Relaxed structures: P63mc BeO(0001)A on C2/c CaAl4O7(100)

8 cells of BeO(0001)A on 1 of CaAl4O7(100), with [11-20] along [001]; the film is strained by +1.2% and −4.9% in the plane and +0.6% along its normal. The learned potential PET-MAD placed the film on the substrate, for up to three pairs of terminations. DFT then relaxed up to 6 Å on each side of the interface, with the rest of the substrate held and the rest of the film rigid, and the same atoms of each slab alone.

The interface (24 Al, 72 Be, 6 Ca and 114 O atoms), relaxed in r2SCAN+rVV10:
216
Lattice="5.441 0 0 0 8.8619 0 0 0 51.2" pbc="T T F"
O 3.194 8.642 6.822
Ca 4.058 6.538 7.236
O 3.003 4.479 7.642
O 4.976 2.255 7.707
Al 4.218 0.773 7.894
O 0.117 5.064 7.873
Al 1.886 8.493 8.084
Al 4.449 3.763 8.295
Al 1.705 5.212 8.499
O 2.229 6.866 8.511
O 0.091 8.486 8.541
O 2.783 0.875 8.979
O 4.25 3.864 10.134
O 1.527 4.707 10.186
Al 0.106 8.076 10.43
Al 2.832 0.796 10.716
O 4.891 6.548 10.932
Al 5.406 4.893 11.04
O 4.463 0.391 11.15
Al 2.738 3.845 11.113
O 1.686 8.389 11.116
O 2.262 2.237 11.432
Ca 0.402 1.705 12.567
O 0.402 4.14 12.567
O 3.123 4.722 12.567
Ca 3.123 7.157 12.567
O 1.822 0.466 13.979
O 4.116 2.263 14.028
Al 3.604 3.909 14.045
Al 0.884 4.953 14.045
O 1.395 6.599 14.028
O 4.542 8.396 13.979
Al 3.436 0.766 14.573
Al 0.715 8.095 14.573
O 2.036 3.926 14.936
O 4.756 4.936 14.936
O 3.329 0.505 16.341
O 0.608 8.357 16.341
Al 1.929 3.664 16.704
Al 4.649 5.197 16.704
Al 1.76 0.522 17.233
O 1.249 2.168 17.25
O 3.97 6.694 17.25
Al 4.481 8.34 17.233
O 3.543 3.965 17.299
O 0.822 4.897 17.299
O 4.962 0.291 18.71
Ca 4.962 2.726 18.71
Ca 2.242 6.136 18.71
O 2.242 8.571 18.71
O 3.088 2.16 19.777
O 0.905 4.068 20.016
O 3.68 4.897 20.09
Al 2.643 0.561 20.18
O 0.449 6.763 20.299
Al 5.396 8.423 20.266
Al 2.524 3.625 20.423
Al 5.26 5.223 20.763
O 1.153 0.536 21.223
O 3.86 8.64 21.175
O 2.537 3.527 22.139
O 5.204 4.646 22.561
O 3.137 6.447 22.767
Al 3.671 8.067 22.873
Al 3.442 4.798 23.02
Al 0.986 0.599 23.07
Al 1.116 3.618 23.208
O 5.255 8.261 23.513
O 0.616 2.122 23.797
O 2.436 8.842 23.848
O 2.174 4.556 24.246
Ca 1.148 6.689 24.584
Be 2.392 0.161 25.673
Be 0.933 2.204 25.807
Be 2.377 4.431 25.837
Be 5.107 0.083 25.958
O 2.267 1.565 26.207
Be 5.02 4.42 26.176
O 5.056 5.951 26.159
Be 3.725 6.671 26.16
O 1.032 8.236 26.165
O 3.729 8.204 26.197
O 5.097 1.527 26.278
O 0.963 3.748 26.275
O 3.694 3.788 26.29
O 2.41 5.963 26.298
Be 2.361 1.546 27.789
Be 5.061 1.554 27.848
Be 1.032 8.181 27.809
Be 1.011 3.715 27.938
Be 3.679 3.694 27.865
Be 2.333 5.952 27.889
Be 5.128 5.982 27.896
Be 3.714 8.227 27.927
O 2.362 0.028 28.424
O 5.089 0.017 28.422
O 5.082 4.467 28.417
O 1.006 6.684 28.432
O 3.736 6.683 28.402
O 0.997 2.237 28.457
O 3.708 2.229 28.454
O 2.348 4.456 28.457
Be 2.361 0.048 30.073
Be 5.081 0.048 30.073
Be 1 2.263 30.073
Be 3.721 2.263 30.073
Be 2.361 4.479 30.073
Be 5.081 4.479 30.073
Be 1 6.694 30.073
Be 3.721 6.694 30.073
O 2.36 1.554 30.62
O 5.08 1.554 30.62
O 1 3.77 30.62
O 3.72 3.77 30.62
O 2.36 5.985 30.62
O 5.08 5.985 30.62
O 1 8.201 30.62
O 3.72 8.201 30.62
Be 2.358 1.532 32.27
Be 5.078 1.532 32.27
Be 0.997 3.748 32.27
Be 3.718 3.748 32.27
Be 2.358 5.963 32.27
Be 5.078 5.963 32.27
Be 0.997 8.179 32.27
Be 3.718 8.179 32.27
O 2.358 0.026 32.817
O 5.079 0.026 32.817
O 0.998 2.241 32.817
O 3.719 2.241 32.817
O 2.358 4.457 32.817
O 5.079 4.457 32.817
O 0.998 6.672 32.817
O 3.719 6.672 32.817
Be 2.361 0.048 34.465
Be 5.081 0.048 34.465
Be 1 2.263 34.465
Be 3.721 2.263 34.465
Be 2.361 4.479 34.465
Be 5.081 4.479 34.465
Be 1 6.694 34.465
Be 3.721 6.694 34.465
O 2.36 1.554 35.012
O 5.08 1.554 35.012
O 1 3.77 35.012
O 3.72 3.77 35.012
O 2.36 5.985 35.012
O 5.08 5.985 35.012
O 1 8.201 35.012
O 3.72 8.201 35.012
Be 2.358 1.532 36.661
Be 5.078 1.532 36.661
Be 0.997 3.748 36.661
Be 3.718 3.748 36.661
Be 2.358 5.963 36.661
Be 5.078 5.963 36.661
Be 0.997 8.179 36.661
Be 3.718 8.179 36.661
O 2.358 0.026 37.209
O 5.079 0.026 37.209
O 0.998 2.241 37.209
O 3.719 2.241 37.209
O 2.358 4.457 37.209
O 5.079 4.457 37.209
O 0.998 6.672 37.209
O 3.719 6.672 37.209
Be 2.361 0.048 38.856
Be 5.081 0.048 38.856
Be 1 2.263 38.856
Be 3.721 2.263 38.856
Be 2.361 4.479 38.856
Be 5.081 4.479 38.856
Be 1 6.694 38.856
Be 3.721 6.694 38.856
O 2.36 1.554 39.403
O 5.08 1.554 39.403
O 1 3.77 39.403
O 3.72 3.77 39.403
O 2.36 5.985 39.403
O 5.08 5.985 39.403
O 1 8.201 39.403
O 3.72 8.201 39.403
Be 5.082 1.537 41.017
Be 2.362 5.968 41.017
Be 2.363 1.515 41.055
Be 3.732 3.745 41.053
Be 0.999 3.752 41.051
Be 5.084 5.946 41.055
Be 1.011 8.175 41.053
Be 3.719 8.184 41.051
O 5.088 0.029 41.562
O 1.008 2.24 41.568
O 3.718 2.235 41.568
O 2.368 4.46 41.562
O 0.997 6.666 41.568
O 3.729 6.671 41.568
O 2.365 0.016 41.678
O 5.085 4.447 41.678
Be 5.075 0.162 43.156
Be 0.908 2.204 43.182
Be 3.804 2.213 43.178
Be 2.355 4.593 43.156
Be 1.084 6.644 43.178
Be 3.628 6.635 43.182
Be 2.358 0.025 43.432
Be 5.079 4.456 43.432
O 5.075 1.565 43.71
O 2.355 5.996 43.71
O 2.357 1.59 43.824
O 1.095 3.716 43.829
O 3.623 3.718 43.819
O 5.077 6.021 43.824
O 0.903 8.149 43.819
O 3.816 8.146 43.829
Be 2.355 3.017 44.386
Be 5.076 7.448 44.386

The strained slab of P63mc BeO(0001)A alone (72 Be and 72 O atoms), relaxed in r2SCAN+rVV10:
144
Lattice="5.441 0 0 0 8.8619 0 0 0 32" pbc="T T F"
Be 2.318 0.056 6.814
Be 5.122 0.056 6.814
Be 0.999 2.224 6.823
Be 2.401 4.487 6.814
Be 5.038 4.487 6.814
Be 3.72 6.655 6.823
O 2.312 1.537 7.035
O 5.128 1.537 7.035
O 0.999 3.773 6.986
O 3.72 3.782 7.025
O 2.407 5.968 7.035
O 5.032 5.968 7.035
O 0.999 8.213 7.025
O 3.72 8.204 6.986
Be 2.387 1.551 8.638
Be 5.053 1.551 8.638
Be 3.72 3.711 8.628
Be 2.332 5.982 8.638
Be 5.108 5.982 8.638
Be 0.999 8.142 8.628
Be 0.999 3.755 8.744
Be 3.72 8.186 8.744
O 2.363 0.027 9.22
O 5.077 0.027 9.22
O 0.999 2.249 9.228
O 3.72 2.24 9.242
O 2.356 4.458 9.22
O 5.084 4.457 9.22
O 0.999 6.672 9.242
O 3.72 6.681 9.228
Be 2.36 0.05 10.867
Be 5.08 0.05 10.867
Be 1 2.266 10.867
Be 3.72 2.266 10.867
Be 2.36 4.481 10.867
Be 5.08 4.481 10.867
Be 1 6.697 10.867
Be 3.72 6.697 10.867
O 2.359 1.557 11.414
O 5.08 1.557 11.414
O 0.999 3.772 11.414
O 3.72 3.772 11.414
O 2.359 5.988 11.414
O 5.08 5.988 11.414
O 0.999 8.203 11.414
O 3.72 8.203 11.414
Be 2.357 1.535 13.063
Be 5.077 1.535 13.063
Be 0.997 3.75 13.063
Be 3.717 3.75 13.063
Be 2.357 5.966 13.063
Be 5.077 5.966 13.063
Be 0.997 8.181 13.063
Be 3.717 8.181 13.063
O 2.358 0.028 13.611
O 5.078 0.028 13.611
O 0.997 2.244 13.611
O 3.718 2.244 13.611
O 2.358 4.459 13.611
O 5.078 4.459 13.611
O 0.997 6.675 13.611
O 3.718 6.675 13.611
Be 2.36 0.05 15.258
Be 5.08 0.05 15.258
Be 1 2.266 15.258
Be 3.72 2.266 15.258
Be 2.36 4.481 15.258
Be 5.08 4.481 15.258
Be 1 6.697 15.258
Be 3.72 6.697 15.258
O 2.359 1.557 15.806
O 5.08 1.557 15.806
O 0.999 3.772 15.806
O 3.72 3.772 15.806
O 2.359 5.988 15.806
O 5.08 5.988 15.806
O 0.999 8.203 15.806
O 3.72 8.203 15.806
Be 2.357 1.535 17.455
Be 5.077 1.535 17.455
Be 0.997 3.75 17.455
Be 3.717 3.75 17.455
Be 2.357 5.966 17.455
Be 5.077 5.966 17.455
Be 0.997 8.181 17.455
Be 3.717 8.181 17.455
O 2.358 0.028 18.002
O 5.078 0.028 18.002
O 0.997 2.244 18.002
O 3.718 2.244 18.002
O 2.358 4.459 18.002
O 5.078 4.459 18.002
O 0.997 6.675 18.002
O 3.718 6.675 18.002
Be 2.36 0.05 19.65
Be 5.08 0.05 19.65
Be 1 2.266 19.65
Be 3.72 2.266 19.65
Be 2.36 4.481 19.65
Be 5.08 4.481 19.65
Be 1 6.697 19.65
Be 3.72 6.697 19.65
O 2.359 1.557 20.197
O 5.08 1.557 20.197
O 0.999 3.772 20.197
O 3.72 3.772 20.197
O 2.359 5.988 20.197
O 5.08 5.988 20.197
O 0.999 8.203 20.197
O 3.72 8.203 20.197
Be 2.362 1.518 21.848
Be 5.082 1.539 21.811
Be 3.731 3.747 21.847
Be 0.998 3.755 21.845
Be 5.083 5.949 21.848
Be 2.361 5.97 21.811
Be 1.01 8.178 21.847
Be 3.718 8.186 21.845
O 5.088 0.031 22.356
O 1.008 2.243 22.361
O 3.717 2.237 22.362
O 2.367 4.462 22.356
O 0.997 6.668 22.362
O 3.728 6.673 22.361
O 2.364 0.019 22.472
O 5.085 4.45 22.472
Be 5.074 0.164 23.949
Be 2.354 4.595 23.949
Be 0.907 2.206 23.976
Be 3.804 2.216 23.972
Be 1.083 6.647 23.972
Be 3.628 6.637 23.976
Be 2.357 0.028 24.225
Be 5.078 4.458 24.225
O 5.075 1.567 24.503
O 2.354 5.998 24.503
O 2.356 1.592 24.617
O 1.094 3.718 24.622
O 3.622 3.72 24.613
O 5.077 6.023 24.617
O 3.815 8.149 24.622
O 0.902 8.151 24.613
Be 2.355 3.019 25.18
Be 5.075 7.45 25.18

The interface (24 Al, 72 Be, 6 Ca and 114 O atoms), relaxed in r2SCAN+rVV10:
216
Lattice="5.441 0 0 0 8.8619 0 0 0 50.4" pbc="T T F"
O 3.194 8.642 6.51
Ca 4.058 6.538 6.924
O 3.003 4.479 7.33
O 4.976 2.255 7.395
Al 4.218 0.773 7.581
O 0.117 5.064 7.561
Al 1.886 8.493 7.772
Al 4.449 3.763 7.983
Al 1.705 5.212 8.187
O 2.229 6.866 8.199
O 0.091 8.486 8.229
O 2.783 0.875 8.667
O 4.25 3.864 9.822
O 1.527 4.707 9.874
Al 0.106 8.076 10.118
Al 2.832 0.796 10.404
O 4.891 6.548 10.62
Al 5.406 4.893 10.728
O 4.463 0.391 10.838
Al 2.738 3.845 10.801
O 1.686 8.389 10.804
O 2.262 2.237 11.12
Ca 0.402 1.705 12.255
O 0.402 4.14 12.255
O 3.123 4.722 12.255
Ca 3.123 7.157 12.255
O 1.822 0.466 13.667
O 4.116 2.263 13.716
Al 3.604 3.909 13.733
Al 0.884 4.953 13.733
O 1.395 6.599 13.716
O 4.542 8.396 13.667
Al 3.436 0.766 14.261
Al 0.715 8.095 14.261
O 2.036 3.926 14.624
O 4.756 4.936 14.624
O 3.329 0.505 16.029
O 0.608 8.357 16.029
Al 1.929 3.664 16.392
Al 4.649 5.197 16.392
Al 1.76 0.522 16.921
O 1.249 2.168 16.938
O 3.97 6.694 16.938
Al 4.481 8.34 16.921
O 3.543 3.965 16.987
O 0.822 4.897 16.987
O 4.962 0.291 18.398
Ca 4.962 2.726 18.398
Ca 2.242 6.136 18.398
O 2.242 8.571 18.398
O 0.988 4.074 19.597
O 3.201 2.191 19.711
O 3.667 4.908 19.741
Al 2.682 0.57 19.882
Al 0.004 8.418 19.93
O 0.565 6.76 20.162
Al 2.531 3.667 20.306
Al 5.272 5.161 20.345
O 3.869 8.463 20.751
O 1.139 0.62 20.871
O 5.267 4.615 22.016
O 2.382 3.708 22.057
Al 3.827 8.107 22.504
O 3.425 6.418 22.618
Al 1.138 0.768 22.75
Ca 1.186 6.555 22.825
Al 3.557 4.703 23.035
O 5.413 8.386 23.115
O 2.726 0.35 23.18
Al 0.815 3.732 23.254
O 0.741 2.078 23.88
O 4.709 4.165 24.245
O 2.001 4.651 24.236
O 1.867 7.259 24.809
Be 0.63 2.124 25.548
Be 1.946 8.569 25.746
Be 4.692 4.348 25.757
Be 1.958 4.386 25.793
Be 3.066 6.637 25.808
Be 0.767 6.642 25.889
Be 3.299 2.121 25.99
Be 4.67 8.757 26.13
O 1.96 1.342 26.195
O 4.677 1.422 26.236
O 4.673 5.909 26.231
O 0.622 3.582 26.321
O 3.304 3.612 26.373
O 0.548 8.111 26.526
O 3.342 8.086 26.475
O 1.948 5.778 26.58
Be 4.67 5.831 27.944
Be 1.933 1.363 27.955
Be 4.687 1.412 28.024
Be 0.603 3.595 27.957
Be 3.308 3.622 28.008
Be 1.951 5.793 28.121
Be 0.59 8.035 28.109
Be 3.306 8.028 28.086
O 0.598 2.086 28.541
O 3.307 2.087 28.526
O 4.68 4.317 28.541
O 1.95 4.28 28.617
O 0.574 6.526 28.612
O 3.327 6.526 28.609
O 1.953 8.753 28.601
O 4.665 8.772 28.606
Be 0.591 2.116 30.226
Be 3.312 2.116 30.226
Be 1.952 4.332 30.226
Be 4.672 4.332 30.226
Be 0.591 6.547 30.226
Be 3.312 6.547 30.226
Be 1.952 8.763 30.226
Be 4.672 8.763 30.226
O 1.951 1.407 30.773
O 4.672 1.407 30.773
O 0.591 3.623 30.773
O 3.311 3.623 30.773
O 1.951 5.838 30.773
O 4.672 5.838 30.773
O 0.591 8.054 30.773
O 3.311 8.054 30.773
Be 1.949 1.385 32.422
Be 4.669 1.385 32.422
Be 0.589 3.601 32.422
Be 3.309 3.601 32.422
Be 1.949 5.816 32.422
Be 4.669 5.816 32.422
Be 0.589 8.032 32.422
Be 3.309 8.032 32.422
O 0.589 2.094 32.97
O 3.31 2.094 32.97
O 1.95 4.31 32.97
O 4.67 4.31 32.97
O 0.589 6.525 32.97
O 3.31 6.525 32.97
O 1.95 8.741 32.97
O 4.67 8.741 32.97
Be 0.591 2.116 34.617
Be 3.312 2.116 34.617
Be 1.952 4.332 34.617
Be 4.672 4.332 34.617
Be 0.591 6.547 34.617
Be 3.312 6.547 34.617
Be 1.952 8.763 34.617
Be 4.672 8.763 34.617
O 1.951 1.407 35.164
O 4.672 1.407 35.164
O 0.591 3.623 35.164
O 3.311 3.623 35.164
O 1.951 5.838 35.164
O 4.672 5.838 35.164
O 0.591 8.054 35.164
O 3.311 8.054 35.164
Be 1.949 1.385 36.814
Be 4.669 1.385 36.814
Be 0.589 3.601 36.814
Be 3.309 3.601 36.814
Be 1.949 5.816 36.814
Be 4.669 5.816 36.814
Be 0.589 8.032 36.814
Be 3.309 8.032 36.814
O 0.589 2.094 37.361
O 3.31 2.094 37.361
O 1.95 4.31 37.361
O 4.67 4.31 37.361
O 0.589 6.525 37.361
O 3.31 6.525 37.361
O 1.95 8.741 37.361
O 4.67 8.741 37.361
Be 0.591 2.116 39.009
Be 3.312 2.116 39.009
Be 1.952 4.332 39.009
Be 4.672 4.332 39.009
Be 0.591 6.547 39.009
Be 3.312 6.547 39.009
Be 1.952 8.763 39.009
Be 4.672 8.763 39.009
O 1.951 1.407 39.556
O 4.672 1.407 39.556
O 0.591 3.623 39.556
O 3.311 3.623 39.556
O 1.951 5.838 39.556
O 4.672 5.838 39.556
O 0.591 8.054 39.556
O 3.311 8.054 39.556
Be 1.925 1.395 41.19
Be 4.697 1.397 41.19
Be 0.591 3.571 41.186
Be 3.312 3.601 41.191
Be 1.977 5.828 41.19
Be 4.646 5.827 41.19
Be 0.592 8.032 41.191
Be 3.311 8.002 41.186
O 0.592 2.09 41.71
O 3.313 6.521 41.71
O 3.311 2.105 41.756
O 1.965 4.302 41.759
O 4.659 4.301 41.759
O 0.59 6.536 41.756
O 1.939 8.732 41.759
O 4.686 8.733 41.759
Be 2.194 0.025 43.333
Be 4.434 0.025 43.333
Be 3.311 1.883 43.347
Be 1.713 4.456 43.333
Be 4.915 4.456 43.333
Be 0.59 6.314 43.347
Be 0.591 2.114 43.455
Be 3.312 6.545 43.455
O 1.955 1.419 43.872
O 4.667 1.421 43.872
O 0.594 3.616 43.883
O 1.947 5.852 43.872
O 4.676 5.85 43.872
O 3.315 8.047 43.883

The strained slab of P63mc BeO(0001)A alone (72 Be and 72 O atoms), relaxed in r2SCAN+rVV10:
144
Lattice="5.441 0 0 0 8.8619 0 0 0 33.6" pbc="T T F"
O 3.312 0.685 7.191
O 0.592 5.115 7.191
Be 2.164 0.035 8.172
Be 4.46 0.035 8.172
Be 3.312 1.973 8.184
Be 1.74 4.466 8.173
Be 4.886 4.467 8.173
Be 0.592 6.404 8.183
O 3.313 3.63 8.466
O 0.592 8.061 8.463
Be 0.592 2.11 8.782
Be 3.313 6.541 8.782
O 1.925 1.428 8.986
O 4.7 1.428 8.986
O 0.592 3.598 8.989
O 1.979 5.859 8.986
O 4.646 5.859 8.986
O 3.312 8.029 8.989
Be 3.312 3.603 10.427
Be 0.592 8.034 10.428
Be 1.965 1.384 10.584
Be 4.66 1.384 10.584
Be 0.592 3.622 10.588
Be 1.939 5.814 10.584
Be 4.686 5.814 10.584
Be 3.313 8.053 10.588
O 0.592 2.101 11.133
O 3.313 2.117 11.094
O 1.972 4.305 11.093
O 4.654 4.305 11.093
O 0.592 6.548 11.094
O 3.313 6.532 11.133
O 1.933 8.736 11.093
O 4.692 8.736 11.093
Be 0.592 2.121 12.745
Be 3.313 2.121 12.745
Be 1.953 4.336 12.745
Be 4.673 4.336 12.745
Be 0.592 6.552 12.745
Be 3.313 6.552 12.745
Be 1.953 8.767 12.745
Be 4.673 8.767 12.745
O 1.952 1.412 13.292
O 4.673 1.412 13.292
O 0.592 3.627 13.292
O 3.312 3.627 13.292
O 1.952 5.843 13.292
O 4.673 5.843 13.292
O 0.592 8.058 13.292
O 3.312 8.058 13.292
Be 1.95 1.39 14.941
Be 4.67 1.39 14.941
Be 0.59 3.606 14.941
Be 3.31 3.606 14.941
Be 1.95 5.821 14.941
Be 4.67 5.821 14.941
Be 0.59 8.036 14.941
Be 3.31 8.036 14.941
O 0.59 2.099 15.489
O 3.311 2.099 15.489
O 1.95 4.314 15.489
O 4.671 4.314 15.489
O 0.59 6.53 15.489
O 3.311 6.53 15.489
O 1.95 8.745 15.489
O 4.671 8.745 15.489
Be 0.592 2.121 17.136
Be 3.313 2.121 17.136
Be 1.953 4.336 17.136
Be 4.673 4.336 17.136
Be 0.592 6.552 17.136
Be 3.313 6.552 17.136
Be 1.953 8.767 17.136
Be 4.673 8.767 17.136
O 1.952 1.412 17.683
O 4.673 1.412 17.683
O 0.592 3.627 17.683
O 3.312 3.627 17.683
O 1.952 5.843 17.683
O 4.673 5.843 17.683
O 0.592 8.058 17.683
O 3.312 8.058 17.683
Be 1.95 1.39 19.333
Be 4.67 1.39 19.333
Be 0.59 3.606 19.333
Be 3.31 3.606 19.333
Be 1.95 5.821 19.333
Be 4.67 5.821 19.333
Be 0.59 8.036 19.333
Be 3.31 8.036 19.333
O 0.59 2.099 19.88
O 3.311 2.099 19.88
O 1.95 4.314 19.88
O 4.671 4.314 19.88
O 0.59 6.53 19.88
O 3.311 6.53 19.88
O 1.95 8.745 19.88
O 4.671 8.745 19.88
Be 0.592 2.121 21.528
Be 3.313 2.121 21.528
Be 1.953 4.336 21.528
Be 4.673 4.336 21.528
Be 0.592 6.552 21.528
Be 3.313 6.552 21.528
Be 1.953 8.767 21.528
Be 4.673 8.767 21.528
O 1.952 1.412 22.075
O 4.673 1.412 22.075
O 0.592 3.627 22.075
O 3.312 3.627 22.075
O 1.952 5.843 22.075
O 4.673 5.843 22.075
O 0.592 8.058 22.075
O 3.312 8.058 22.075
Be 1.926 1.4 23.709
Be 4.698 1.401 23.709
Be 0.592 3.576 23.705
Be 3.313 3.606 23.71
Be 1.978 5.832 23.709
Be 4.647 5.831 23.709
Be 0.592 8.037 23.71
Be 3.312 8.007 23.705
O 0.593 2.095 24.229
O 3.314 6.526 24.229
O 3.312 2.11 24.276
O 1.966 4.307 24.278
O 4.66 4.306 24.278
O 0.591 6.541 24.276
O 1.94 8.737 24.278
O 4.687 8.738 24.278
Be 2.195 0.029 25.852
Be 4.435 0.03 25.852
Be 3.312 1.888 25.867
Be 1.714 4.461 25.852
Be 4.916 4.46 25.852
Be 0.591 6.319 25.867
Be 0.592 2.118 25.974
Be 3.312 6.549 25.974
O 1.956 1.424 26.391
O 4.668 1.426 26.391
O 0.595 3.621 26.402
O 1.948 5.857 26.391
O 4.676 5.855 26.391
O 3.316 8.052 26.402
